Relaxed surfaces of MnFeB2 (Amm2)

Miller indices refer to the conventional cell with roughly a = 2.9 Å, b = 2.9 Å, c = 7.6 Å. A slab's termination, or an adsorbate's site, needn't be the most stable one. Unless it was free, the lattice is the bulk crystal's, which may come from another functional.

A (001) slab with F added as an adsorbate (30 B, 1 F, 15 Fe and 15 Mn atoms, net moment 71.1 μB), relaxed in r2SCAN with the first 30 atoms held:
61
Lattice="2.9621 5.857 0 -5.9242 2.9285 0 0 0 24.1943" pbc="T T F"
Fe -2.962 1.464 6.043
Fe 0 1.464 6.043
Fe -2.962 4.393 6.043
Fe 0 4.393 6.043
Fe -2.962 7.321 6.043
B -4.443 2.928 6.392
B -1.481 2.928 6.392
B 1.481 2.928 6.392
B -1.481 5.857 6.392
B 1.481 5.857 6.392
B -1.481 1.464 7.503
B -4.443 4.393 7.503
B -1.481 4.393 7.503
B 1.481 4.393 7.503
B -1.481 7.321 7.503
Mn 0 0 8.135
Mn -2.962 2.928 8.135
Mn 0 2.928 8.135
Mn -2.962 5.857 8.135
Mn 0 5.857 8.135
Fe -1.481 1.464 9.718
Fe -4.443 4.393 9.718
Fe -1.481 4.393 9.718
Fe 1.481 4.393 9.718
Fe -1.481 7.321 9.718
B 0 0 10.335
B -2.962 2.928 10.335
B 0 2.928 10.335
B -2.962 5.857 10.335
B 0 5.857 10.335
B -2.962 1.465 11.337
B 0 1.464 11.342
B -2.962 4.392 11.337
B 0.001 4.393 11.342
B -2.963 7.321 11.342
Mn -4.447 2.931 11.971
Mn -1.477 2.926 11.971
Mn 1.48 2.929 11.978
Mn -1.481 5.857 11.971
Mn 1.482 5.857 11.978
Fe -2.95 4.394 13.52
Fe -0.013 7.32 13.52
Fe -0.001 1.464 13.554
Fe 0.01 4.39 13.553
Fe -2.973 7.324 13.553
B -4.458 2.918 14.16
B -1.469 2.94 14.159
B 1.473 2.94 14.176
B 1.488 5.846 14.176
B -1.482 5.857 14.155
B -1.536 1.468 15.096
B -4.39 4.391 15.095
B -1.472 4.388 15.173
B 1.481 4.393 15.201
B -1.492 7.326 15.173
Mn -2.963 2.929 15.81
Mn -2.955 5.846 15.825
Mn -0.007 5.868 15.825
Mn -0.005 0.075 15.971
Mn 0.003 2.853 15.971
F 0 1.465 17.483

A (001) slab with F added as an adsorbate (30 B, 1 F, 15 Fe and 15 Mn atoms, net moment 70.7 μB), relaxed in r2SCAN with the first 30 atoms held:
61
Lattice="2.9621 5.857 0 -5.9242 2.9285 0 0 0 24.1943" pbc="T T F"
Fe -2.962 1.464 6.043
Fe 0 1.464 6.043
Fe -2.962 4.393 6.043
Fe 0 4.393 6.043
Fe -2.962 7.321 6.043
B -4.443 2.928 6.392
B -1.481 2.928 6.392
B 1.481 2.928 6.392
B -1.481 5.857 6.392
B 1.481 5.857 6.392
B -1.481 1.464 7.503
B -4.443 4.393 7.503
B -1.481 4.393 7.503
B 1.481 4.393 7.503
B -1.481 7.321 7.503
Mn 0 0 8.135
Mn -2.962 2.928 8.135
Mn 0 2.928 8.135
Mn -2.962 5.857 8.135
Mn 0 5.857 8.135
Fe -1.481 1.464 9.718
Fe -4.443 4.393 9.718
Fe -1.481 4.393 9.718
Fe 1.481 4.393 9.718
Fe -1.481 7.321 9.718
B 0 0 10.335
B -2.962 2.928 10.335
B 0 2.928 10.335
B -2.962 5.857 10.335
B 0 5.857 10.335
B -2.962 1.464 11.342
B 0 1.464 11.339
B -2.962 4.393 11.341
B 0 4.392 11.34
B -2.962 7.322 11.34
Mn -4.442 2.929 11.977
Mn -1.483 2.928 11.977
Mn -4.442 5.857 11.972
Mn -1.481 5.857 11.973
Mn 1.48 5.857 11.973
Fe -2.964 1.466 13.546
Fe 0 1.464 13.532
Fe -2.961 4.392 13.545
Fe -0.003 4.392 13.535
Fe -2.96 7.323 13.535
B -4.43 2.931 14.176
B -1.495 2.926 14.177
B 1.482 2.932 14.152
B -1.481 5.857 14.151
B 1.48 5.854 14.152
B -1.477 1.459 15.159
B -4.448 4.398 15.158
B -1.477 4.395 15.157
B 1.481 4.393 15.164
B -1.485 7.32 15.158
Mn -0.006 0.006 15.837
Mn 0.005 2.922 15.836
Mn -2.957 5.859 15.835
Mn -0.006 5.855 15.833
Mn -2.963 2.93 15.928
F -2.967 2.947 17.743

A (001) slab (30 B, 15 Fe and 15 Mn atoms, net moment 70.4 μB), relaxed in r2SCAN with the first 30 atoms held:
60
Lattice="2.9621 5.857 0 -5.9242 2.9285 0 0 0 24.1943" pbc="T T F"
Fe -2.962 1.464 6.043
Fe 0 1.464 6.043
Fe -2.962 4.393 6.043
Fe 0 4.393 6.043
Fe -2.962 7.321 6.043
B -4.443 2.928 6.392
B -1.481 2.928 6.392
B 1.481 2.928 6.392
B -1.481 5.857 6.392
B 1.481 5.857 6.392
B -1.481 1.464 7.503
B -4.443 4.393 7.503
B -1.481 4.393 7.503
B 1.481 4.393 7.503
B -1.481 7.321 7.503
Mn 0 0 8.135
Mn -2.962 2.928 8.135
Mn 0 2.928 8.135
Mn -2.962 5.857 8.135
Mn 0 5.857 8.135
Fe -1.481 1.464 9.718
Fe -4.443 4.393 9.718
Fe -1.481 4.393 9.718
Fe 1.481 4.393 9.718
Fe -1.481 7.321 9.718
B 0 0 10.335
B -2.962 2.928 10.335
B 0 2.928 10.335
B -2.962 5.857 10.335
B 0 5.857 10.335
B -2.962 1.464 11.341
B 0 1.464 11.341
B -2.962 4.393 11.341
B 0 4.393 11.341
B -2.962 7.321 11.342
Mn -4.443 2.928 11.972
Mn -1.481 2.929 11.972
Mn 1.48 2.929 11.972
Mn -1.481 5.857 11.972
Mn 1.481 5.857 11.972
Fe -0.001 1.464 13.539
Fe -2.962 4.395 13.538
Fe 0.001 4.394 13.539
Fe -2.964 7.321 13.539
Fe -0.001 7.319 13.538
B -4.443 2.931 14.152
B -1.484 2.927 14.152
B 1.481 2.928 14.155
B -1.482 5.857 14.156
B 1.48 5.859 14.155
B -1.483 1.465 15.169
B -4.443 4.393 15.168
B -1.482 4.391 15.168
B 1.481 4.393 15.169
B -1.481 7.323 15.168
Mn -2.963 2.929 15.82
Mn -0.001 2.929 15.819
Mn -2.962 5.857 15.823
Mn -0.001 5.858 15.823
Mn 2.961 5.856 15.819
